Relaxed structures from a DFT study of B on Si's site next to S on Si's site in Si (Fd-3m)

They can include metastable forms, forms that only their symmetry keeps from distorting, and reference structures, such as a clean host or a free molecule. Many lattices were held, and may come from another functional. Learned potentials proposed many of the starting structures, and made any amorphous part.

A supercell with the defect (1 B, 1 S and 214 Si atoms, charge +1), relaxed in r2SCAN:
216
Lattice="16.3327 0 0 0 0 16.3327 0 -16.3327 0" pbc="T T T"
Si 0.676 -15.651 0.68
Si 6.113 -15.657 0.675
Si 11.563 -15.651 0.689
Si 3.398 -12.937 0.677
Si 8.843 -12.931 0.684
Si 14.288 -12.924 0.69
Si 0.679 -10.212 0.677
Si 6.124 -10.211 0.678
Si 11.569 -10.205 0.684
Si 3.404 -7.491 0.671
Si 8.849 -7.486 0.679
Si 14.295 -7.474 0.676
Si 0.679 -4.763 0.676
Si 6.129 -4.765 0.671
Si 11.574 -4.76 0.678
Si 3.401 -2.042 0.675
Si 8.85 -2.041 0.677
Si 14.289 -2.038 0.68
Si 4.759 -14.294 2.042
Si 15.652 -14.291 2.044
Si 2.039 -11.581 2.044
Si 7.484 -11.569 2.043
Si 4.764 -8.851 2.037
Si 10.208 -8.845 2.043
Si 15.65 -8.849 2.04
Si 2.042 -6.131 2.03
Si 7.49 -6.124 2.037
Si 12.933 -6.119 2.043
Si 4.77 -3.403 2.03
Si 10.22 -3.398 2.045
Si 15.652 -3.402 2.036
Si 2.042 -0.679 2.036
Si 7.489 -0.678 2.039
Si 12.931 -0.68 2.045
Si 10.205 -14.289 2.05
Si 12.928 -11.565 2.051
Si 3.397 -15.657 3.405
Si 8.853 -15.657 3.415
Si 14.287 -15.649 3.404
Si 0.677 -12.945 3.419
Si 6.125 -12.936 3.402
Si 11.57 -12.931 3.412
Si 3.404 -10.218 3.398
Si 8.849 -10.211 3.403
Si 14.295 -10.214 3.416
Si 0.687 -7.491 3.398
Si 6.131 -7.492 3.396
Si 11.574 -7.487 3.403
Si 3.416 -4.777 3.383
Si 8.856 -4.765 3.398
Si 14.296 -4.758 3.407
Si 0.682 -2.043 3.394
Si 6.129 -2.048 3.398
Si 11.584 -2.039 3.42
Si 2.053 -3.414 4.732
Si 2.042 -14.313 4.788
Si 7.486 -14.293 4.768
Si 12.932 -14.293 4.775
Si 4.764 -11.577 4.763
Si 10.208 -11.569 4.769
Si 15.65 -11.588 4.784
Si 2.042 -8.859 4.757
Si 7.49 -8.851 4.764
Si 12.933 -8.845 4.769
Si 4.771 -6.132 4.756
Si 10.216 -6.125 4.764
Si 15.65 -6.13 4.758
Si 7.498 -3.403 4.757
Si 12.953 -3.402 4.79
Si 4.77 -0.677 4.757
Si 10.228 -0.678 4.784
Si 15.654 -0.682 4.755
Si 6.122 -15.657 6.13
Si 3.398 -12.934 6.13
Si 8.851 -12.936 6.129
Si 0.68 -10.214 6.126
Si 6.129 -10.218 6.123
Si 11.575 -10.212 6.13
Si 3.416 -7.507 6.111
Si 8.856 -7.491 6.124
Si 14.296 -7.483 6.131
Si 0.723 -4.788 6.101
Si 6.145 -4.778 6.111
Si 11.572 -4.759 6.13
Si 3.427 -2.083 6.101
Si 8.852 -2.042 6.126
Si 0.649 -15.674 6.158
Si 11.601 -15.658 6.157
Si 14.296 -12.962 6.157
Si 14.314 -2.011 6.159
Si 4.739 -14.313 7.485
Si 10.215 -14.295 7.492
Si 2.039 -11.571 7.489
Si 7.483 -11.581 7.488
Si 12.934 -11.576 7.492
Si 4.77 -8.859 7.485
Si 15.651 -8.852 7.487
Si 10.22 -8.843 7.489
Si 2.053 -6.157 7.474
Si 7.498 -6.131 7.485
Si 12.952 -6.099 7.486
Si 4.795 -3.414 7.474
Si 10.21 -3.4 7.489
Si 15.692 -3.437 7.455
Si 2.076 -0.719 7.451
Si 7.491 -0.679 7.486
Si 15.637 -14.331 7.559
Si 12.97 -0.667 7.559
Si 3.401 -10.214 8.848
Si 8.851 -10.212 8.849
Si 0.681 -7.495 8.846
Si 6.129 -7.491 8.841
Si 3.426 -4.788 8.805
Si 8.852 -4.763 8.848
S 0.75 -2.108 8.777
Si 6.133 -2.043 8.845
Si 3.37 -15.674 8.878
Si 8.848 -15.651 8.851
Si 0.676 -12.928 8.851
Si 6.108 -12.945 8.85
Si 11.576 -12.938 8.852
Si 14.289 -10.21 8.851
Si 11.583 -7.47 8.851
Si 14.312 -4.732 8.88
Si 11.566 -2.039 8.851
Si 14.372 -15.736 9.007
Si 1.968 -14.331 10.223
Si 7.483 -14.291 10.208
Si 12.932 -14.292 10.234
Si 4.743 -11.588 10.21
Si 10.212 -11.573 10.214
Si 15.646 -11.569 10.214
Si 2.041 -8.852 10.209
Si 7.488 -8.849 10.21
Si 12.93 -8.845 10.209
Si 4.769 -6.13 10.21
Si 10.227 -6.105 10.21
Si 15.653 -6.134 10.207
Si 2.072 -3.437 10.168
Si 7.491 -3.402 10.208
Si 12.969 -3.33 10.223
Si 4.772 -0.682 10.206
Si 10.208 -0.675 10.213
B 15.35 -0.38 10.51
Si 0.52 -15.735 11.488
Si 0.647 -4.732 11.548
Si 3.368 -2.011 11.546
Si 14.374 -1.884 11.486
Si 6.123 -15.649 11.573
Si 11.554 -15.639 11.583
Si 3.37 -12.962 11.565
Si 8.837 -12.924 11.572
Si 14.277 -12.916 11.583
Si 0.676 -10.21 11.571
Si 6.112 -10.214 11.565
Si 11.562 -10.2 11.572
Si 3.396 -7.483 11.564
Si 8.851 -7.474 11.565
Si 14.286 -7.486 11.574
Si 6.121 -4.758 11.564
Si 11.599 -4.733 11.565
Si 8.847 -2.038 11.571
Si 4.752 -14.293 12.928
Si 10.193 -14.281 12.939
Si 15.626 -14.292 12.929
Si 2.036 -11.576 12.926
Si 7.476 -11.565 12.931
Si 12.92 -11.554 12.94
Si 4.758 -8.845 12.927
Si 10.203 -8.838 12.932
Si 15.651 -8.845 12.93
Si 2.041 -6.099 12.908
Si 7.484 -6.119 12.927
Si 12.932 -6.114 12.928
Si 4.737 -3.402 12.907
Si 10.214 -3.397 12.927
Si 15.637 -3.33 12.892
Si 1.968 -0.667 12.89
Si 7.483 -0.68 12.929
Si 12.932 -0.654 12.929
Si 3.37 -15.658 14.259
Si 8.838 -15.65 14.297
Si 14.277 -15.639 14.306
Si 0.675 -12.938 14.284
Si 6.116 -12.931 14.29
Si 11.562 -12.925 14.298
Si 3.398 -10.212 14.286
Si 8.843 -10.205 14.291
Si 14.288 -10.2 14.298
Si 0.676 -7.47 14.277
Si 6.124 -7.487 14.286
Si 11.569 -7.478 14.291
Si 3.397 -4.759 14.288
Si 8.85 -4.76 14.286
Si 14.295 -4.733 14.261
Si 0.676 -2.039 14.294
Si 6.108 -2.039 14.276
Si 11.576 -2.037 14.284
Si 2.036 -14.295 15.645
Si 15.646 -11.573 15.648
Si 2.038 -8.843 15.64
Si 4.764 -6.125 15.644
Si 15.65 -6.105 15.633
Si 7.482 -3.398 15.64
Si 12.933 -3.397 15.646
Si 4.744 -0.678 15.632
Si 10.212 -0.675 15.648
Si 7.477 -14.289 15.656
Si 12.921 -14.281 15.667
Si 4.759 -11.569 15.652
Si 10.203 -11.564 15.657
Si 7.484 -8.845 15.651
Si 12.928 -8.838 15.657
Si 10.208 -6.119 15.652
Si 2.039 -3.4 15.651
Si 15.647 -0.675 15.652
